Relaxed crystal structures

Y3Al2 (P42/mnm), relaxed in r2SCAN:
{"group": "P4_2/mnm", "cell": {"a": 8.249, "c": 7.667}, "sites": [["Y", "4d", 0, 0.5, 0.25], ["Y", "4f", 0.1538, 0.1538, 0], ["Y", "4g", 0.2981, 0.7019, 0], ["Al", "8j", 0.3827, 0.3827, 0.1964]]}

Y2Pt2Sn (P4/mbm), relaxed in r2SCAN:
{"group": "P4/mbm", "cell": {"a": 7.74, "c": 3.664}, "sites": [["Y", "4g", 0.1707, 0.6707, 0], ["Pt", "4h", 0.371, 0.871, 0.5], ["Sn", "2b", 0, 0, 0.5]]}

Lu2Pt2Sn (P42/mnm), no spin, relaxed in r2SCAN:
{"group": "P4_2/mnm", "cell": {"a": 7.673, "c": 7.063}, "sites": [["Sn", "4d", 0, 0.5, 0.25], ["Lu", "4f", 0.1621, 0.1621, 0], ["Lu", "4g", 0.3263, 0.6737, 0], ["Pt", "8j", 0.3695, 0.3695, 0.2382]]}

Zr3Pt2 (P42/mnm), relaxed in r2SCAN:
{"group": "P4_2/mnm", "cell": {"a": 7.574, "c": 6.897}, "sites": [["Zr", "4d", 0, 0.5, 0.25], ["Zr", "4f", 0.1525, 0.1525, 0], ["Zr", "4g", 0.3156, 0.6844, 0], ["Pt", "8j", 0.3687, 0.3687, 0.2187]]}

LuZr2Pt2 (P42/mnm), relaxed in r2SCAN:
{"group": "P4_2/mnm", "cell": {"a": 7.591, "c": 7.087}, "sites": [["Zr", "4d", 0, 0.5, 0.25], ["Zr", "4f", 0.1802, 0.1802, 0], ["Lu", "4g", 0.3479, 0.6521, 0], ["Pt", "8j", 0.3659, 0.3659, 0.2768]]}

LaYIr2Sn (P42/mnm), no spin, relaxed in r2SCAN:
{"group": "P4_2/mnm", "cell": {"a": 7.479, "c": 8.085}, "sites": [["Sn", "4d", 0, 0.5, 0.25], ["Y", "4f", 0.1823, 0.1823, 0], ["La", "4g", 0.3207, 0.6793, 0], ["Ir", "8j", 0.3773, 0.3773, 0.2593]]}

Lu2Pt2Sn (P42/mnm), relaxed in r2SCAN:
{"group": "P4_2/mnm", "cell": {"a": 7.673, "c": 7.063}, "sites": [["Sn", "4d", 0, 0.5, 0.25], ["Lu", "4f", 0.1621, 0.1621, 0], ["Lu", "4g", 0.3263, 0.6737, 0], ["Pt", "8j", 0.3695, 0.3695, 0.2383]]}

Lu2Pt2Pb (P42/mnm), relaxed in r2SCAN:
{"group": "P4_2/mnm", "cell": {"a": 7.809, "c": 6.987}, "sites": [["Pb", "4d", 0, 0.5, 0.25], ["Lu", "4f", 0.1574, 0.1574, 0], ["Lu", "4g", 0.3232, 0.6768, 0], ["Pt", "8j", 0.3717, 0.3717, 0.23]]}

LuZrPt2Pb (P42/mnm), no spin, relaxed in r2SCAN:
{"group": "P4_2/mnm", "cell": {"a": 7.692, "c": 6.938}, "sites": [["Pb", "4d", 0, 0.5, 0.25], ["Lu", "4f", 0.1507, 0.1507, 0], ["Zr", "4g", 0.3171, 0.6829, 0], ["Pt", "8j", 0.3713, 0.3713, 0.2142]]}

LuHfPt2Pb (P42/mnm), relaxed in r2SCAN:
{"group": "P4_2/mnm", "cell": {"a": 7.676, "c": 6.906}, "sites": [["Pb", "4d", 0, 0.5, 0.25], ["Lu", "4f", 0.1501, 0.1501, 0], ["Hf", "4g", 0.3201, 0.6799, 0], ["Pt", "8j", 0.3706, 0.3706, 0.2145]]}

Zr2Pt2Pb (P42/mnm), no spin, relaxed in r2SCAN:
{"group": "P4_2/mnm", "cell": {"a": 7.552, "c": 6.967}, "sites": [["Pb", "4d", 0, 0.5, 0.25], ["Zr", "4f", 0.1437, 0.1437, 0], ["Zr", "4g", 0.3127, 0.6873, 0], ["Pt", "8j", 0.3699, 0.3699, 0.2076]]}

YHfPt2In (P42/mnm), relaxed in r2SCAN:
{"group": "P4_2/mnm", "cell": {"a": 7.635, "c": 6.978}, "sites": [["In", "4d", 0, 0.5, 0.25], ["Y", "4f", 0.1559, 0.1559, 0], ["Hf", "4g", 0.3199, 0.6801, 0], ["Pt", "8j", 0.3691, 0.3691, 0.2204]]}

LuZrPt2Pb (P42/mnm), relaxed in r2SCAN:
{"group": "P4_2/mnm", "cell": {"a": 7.693, "c": 6.937}, "sites": [["Pb", "4d", 0, 0.5, 0.25], ["Lu", "4f", 0.1508, 0.1508, 0], ["Zr", "4g", 0.317, 0.683, 0], ["Pt", "8j", 0.3713, 0.3713, 0.2141]]}
